Relaxed structures from a DFT study of atomic H adsorbed on N-terminated ε-TaN(10-11)

They can include metastable forms and reference structures, such as a clean host or a free molecule. Learned potentials proposed many of the starting structures, and made any amorphous part.

A slab (HN48Ta48), relaxed in rev-vdW-DF2 with the first 56 atoms held:
97
Lattice="10.7408 0 0 0 10.4199 0 0 0 22.5" pbc="T T F"
N 3.712 1.023 6
N 9.083 3.628 6
N 3.712 6.233 6
N 9.083 8.838 6
Ta 5.541 0 6.553
Ta 0.17 2.605 6.553
Ta 5.541 5.21 6.553
Ta 0.17 7.815 6.553
Ta 2.224 0 6.961
N 7.594 0.559 6.961
Ta 7.594 2.605 6.961
N 2.224 3.164 6.961
Ta 2.224 5.21 6.961
N 7.594 5.769 6.961
Ta 7.594 7.815 6.961
N 2.224 8.374 6.961
Ta 9.648 0 7.369
Ta 4.277 2.605 7.369
Ta 9.648 5.21 7.369
Ta 4.277 7.815 7.369
N 0.735 1.023 7.922
N 6.106 3.628 7.922
N 0.735 6.233 7.922
N 6.106 8.838 7.922
N 5.292 1.023 8.447
N 10.662 3.628 8.447
N 5.292 6.233 8.447
N 10.662 8.838 8.447
Ta 7.12 0 9
Ta 1.75 2.605 9
Ta 7.12 5.21 9
Ta 1.75 7.815 9
Ta 3.803 0 9.408
N 9.174 0.559 9.408
Ta 9.174 2.605 9.408
N 3.803 3.164 9.408
Ta 3.803 5.21 9.408
N 9.174 5.769 9.408
Ta 9.174 7.815 9.408
N 3.803 8.374 9.408
Ta 0.486 0 9.816
Ta 5.857 2.605 9.816
Ta 0.486 5.21 9.816
Ta 5.857 7.815 9.816
N 2.315 1.023 10.369
N 7.685 3.628 10.369
N 2.315 6.233 10.369
N 7.685 8.838 10.369
N 6.872 1.023 10.894
N 1.501 3.628 10.894
N 6.872 6.233 10.894
N 1.501 8.838 10.894
Ta 8.7 0 11.447
Ta 3.33 2.605 11.447
Ta 8.7 5.21 11.447
Ta 3.33 7.815 11.447
Ta 0.021 7.798 11.848
N 0.004 0.552 11.858
Ta 0.023 2.588 11.855
N 5.382 3.156 11.857
Ta 5.391 5.195 11.851
N 0.01 5.758 11.855
N 5.379 8.365 11.857
Ta 5.388 10.405 11.852
Ta 7.437 2.605 12.27
Ta 2.066 5.213 12.265
Ta 7.435 7.811 12.266
Ta 2.058 10.415 12.273
N 3.903 1.023 12.796
N 9.273 3.622 12.798
N 3.905 6.23 12.794
N 9.277 8.835 12.798
N 3.043 3.614 13.326
N 8.417 6.212 13.329
N 3.042 8.816 13.34
N 8.403 0.992 13.368
Ta 4.976 2.627 13.932
Ta 10.343 5.213 13.932
Ta 4.975 7.833 13.935
Ta 10.329 10.412 13.928
N 1.631 0.593 14.324
Ta 1.522 2.609 14.261
N 6.998 3.2 14.325
Ta 6.872 5.212 14.272
N 1.636 5.796 14.318
Ta 1.495 7.802 14.269
N 6.999 8.4 14.319
Ta 6.844 10.406 14.266
Ta 3.723 0.046 14.601
Ta 9.07 2.644 14.602
Ta 3.73 5.244 14.596
Ta 9.099 7.825 14.596
N 0.03 3.582 15.137
N 5.367 0.986 15.162
N 5.373 6.19 15.157
N 0.002 8.774 15.158
H 9.889 1.108 15.455

A slab (HN48Ta48), relaxed in rev-vdW-DF2 with the first 56 atoms held:
97
Lattice="10.7408 0 0 0 10.4199 0 0 0 22.5" pbc="T T F"
N 3.712 1.023 6
N 9.083 3.628 6
N 3.712 6.233 6
N 9.083 8.838 6
Ta 5.541 0 6.553
Ta 0.17 2.605 6.553
Ta 5.541 5.21 6.553
Ta 0.17 7.815 6.553
Ta 2.224 0 6.961
N 7.594 0.559 6.961
Ta 7.594 2.605 6.961
N 2.224 3.164 6.961
Ta 2.224 5.21 6.961
N 7.594 5.769 6.961
Ta 7.594 7.815 6.961
N 2.224 8.374 6.961
Ta 9.648 0 7.369
Ta 4.277 2.605 7.369
Ta 9.648 5.21 7.369
Ta 4.277 7.815 7.369
N 0.735 1.023 7.922
N 6.106 3.628 7.922
N 0.735 6.233 7.922
N 6.106 8.838 7.922
N 5.292 1.023 8.447
N 10.662 3.628 8.447
N 5.292 6.233 8.447
N 10.662 8.838 8.447
Ta 7.12 0 9
Ta 1.75 2.605 9
Ta 7.12 5.21 9
Ta 1.75 7.815 9
Ta 3.803 0 9.408
N 9.174 0.559 9.408
Ta 9.174 2.605 9.408
N 3.803 3.164 9.408
Ta 3.803 5.21 9.408
N 9.174 5.769 9.408
Ta 9.174 7.815 9.408
N 3.803 8.374 9.408
Ta 0.486 0 9.816
Ta 5.857 2.605 9.816
Ta 0.486 5.21 9.816
Ta 5.857 7.815 9.816
N 2.315 1.023 10.369
N 7.685 3.628 10.369
N 2.315 6.233 10.369
N 7.685 8.838 10.369
N 6.872 1.023 10.894
N 1.501 3.628 10.894
N 6.872 6.233 10.894
N 1.501 8.838 10.894
Ta 8.7 0 11.447
Ta 3.33 2.605 11.447
Ta 8.7 5.21 11.447
Ta 3.33 7.815 11.447
N 5.386 3.158 11.846
Ta 0.011 7.811 11.844
Ta 5.394 10.397 11.849
N 0.013 0.562 11.861
Ta 0.024 2.602 11.861
Ta 5.379 5.203 11.858
N 0.01 5.77 11.856
N 5.379 8.358 11.86
Ta 2.066 0.002 12.274
Ta 7.443 2.602 12.266
Ta 2.064 5.214 12.266
Ta 7.432 7.808 12.267
N 3.91 1.013 12.788
N 9.277 3.631 12.799
N 3.885 6.235 12.806
N 9.268 8.843 12.796
N 8.414 1 13.339
N 3.068 3.595 13.302
N 8.402 6.208 13.34
N 3.04 8.816 13.339
Ta 10.355 0.043 13.94
Ta 5.005 2.609 13.909
Ta 10.348 5.247 13.938
Ta 4.966 7.81 13.938
N 1.649 0.625 14.34
N 7.017 3.204 14.32
Ta 6.834 5.209 14.267
N 1.591 5.844 14.276
Ta 1.474 7.832 14.256
N 6.992 8.387 14.322
Ta 6.866 10.402 14.262
Ta 1.54 2.651 14.359
Ta 3.736 0.034 14.594
Ta 9.117 2.644 14.598
Ta 3.694 5.134 14.627
Ta 9.093 7.859 14.593
N 5.384 0.978 15.151
N 10.711 3.631 15.179
N 5.33 6.158 15.162
N 10.729 8.814 15.16
H 2.573 3.857 15.655
